Relaxed point defects in Sc4Ta2C5 (P-3m1)

Each is one defect in a periodic cell, named by the atoms that it adds and removes. Nearby atoms may have rearranged, and its site needn't be the most stable one. Unless it was free, the lattice is the bulk crystal's, which may come from another functional.

O in place of one C atom (C44OSc36Ta18), relaxed in r2SCAN:
99
Lattice="-9.6834 0 0 4.8417 -8.3861 0 0 0 16.0641" pbc="T T T"
C -3.245 -5.62 0
C 0 -5.591 0.006
C 3.245 -5.62 0
C -1.597 -2.766 0
C 1.597 -2.766 0
C -6.49 0 0
C -3.194 0 0
O 0 0 0
Sc -4.842 -6.516 1.296
Sc -1.616 -6.524 1.312
Sc 1.616 -6.524 1.312
Sc -6.457 -3.728 1.298
Sc -3.226 -3.728 1.298
Sc 0 -3.725 1.312
Sc -8.064 -0.935 1.296
Sc -4.842 -0.93 1.298
Sc -1.619 -0.935 1.296
C -3.236 -7.459 2.796
C 0 -7.456 2.813
C 3.236 -7.459 2.796
C -4.842 -4.66 2.808
C -1.615 -4.658 2.813
C 1.615 -4.658 2.813
C -6.457 -1.863 2.808
C -3.227 -1.863 2.808
C 0 -1.855 2.796
Ta -6.453 -5.588 3.938
Ta -3.23 -5.588 3.938
Ta 0 -5.591 3.942
Ta -8.066 -2.794 3.938
Ta -4.842 -2.795 3.933
Ta -1.618 -2.794 3.938
Ta -6.455 -0.004 3.938
Ta -3.229 -0.004 3.938
Ta 0 0 3.935
C -4.842 -6.521 5.296
C -1.616 -6.524 5.296
C 1.616 -6.524 5.296
C -6.456 -3.728 5.295
C -3.227 -3.728 5.295
C 0 -3.725 5.296
C -8.068 -0.932 5.296
C -4.842 -0.931 5.295
C -1.615 -0.932 5.296
Sc -3.229 -7.455 6.521
Sc 0 -7.454 6.523
Sc 3.229 -7.455 6.521
Sc -4.842 -4.658 6.522
Sc -1.614 -4.659 6.523
Sc 1.614 -4.659 6.523
Sc -6.455 -1.864 6.522
Sc -3.228 -1.864 6.522
Sc 0 -1.863 6.521
Sc -4.842 -6.523 9.543
Sc -1.613 -6.522 9.542
Sc 1.613 -6.522 9.542
Sc -6.456 -3.727 9.541
Sc -3.228 -3.727 9.541
Sc 0 -3.728 9.542
Sc -8.07 -0.931 9.543
Sc -4.842 -0.932 9.541
Sc -1.613 -0.931 9.543
C -3.227 -7.454 10.768
C 0 -7.455 10.769
C 3.227 -7.454 10.768
C -4.842 -4.661 10.769
C -1.615 -4.659 10.769
C 1.615 -4.659 10.769
C -6.457 -1.863 10.769
C -3.226 -1.863 10.769
C 0 -1.865 10.768
Ta -1.613 -8.382 12.126
Ta 1.613 -8.382 12.126
Ta -3.224 -5.592 12.126
Ta 0 -5.591 12.132
Ta 3.224 -5.592 12.126
Ta -4.842 -2.795 12.122
Ta -1.611 -2.798 12.126
Ta 1.611 -2.798 12.126
Ta 0 0 12.129
C -4.842 -6.532 13.268
C -1.615 -6.523 13.256
C 1.615 -6.523 13.256
C -6.457 -3.728 13.251
C -3.227 -3.728 13.251
C 0 -3.726 13.256
C -8.077 -0.927 13.268
C -4.842 -0.931 13.251
C -1.606 -0.927 13.268
Sc -3.222 -7.451 14.768
Sc 0 -7.456 14.766
Sc 3.222 -7.451 14.768
Sc -4.842 -4.661 14.752
Sc -1.616 -4.658 14.766
Sc 1.616 -4.658 14.766
Sc -6.458 -1.862 14.752
Sc -3.226 -1.862 14.752
Sc 0 -1.87 14.768
C -4.842 -2.795 16.058
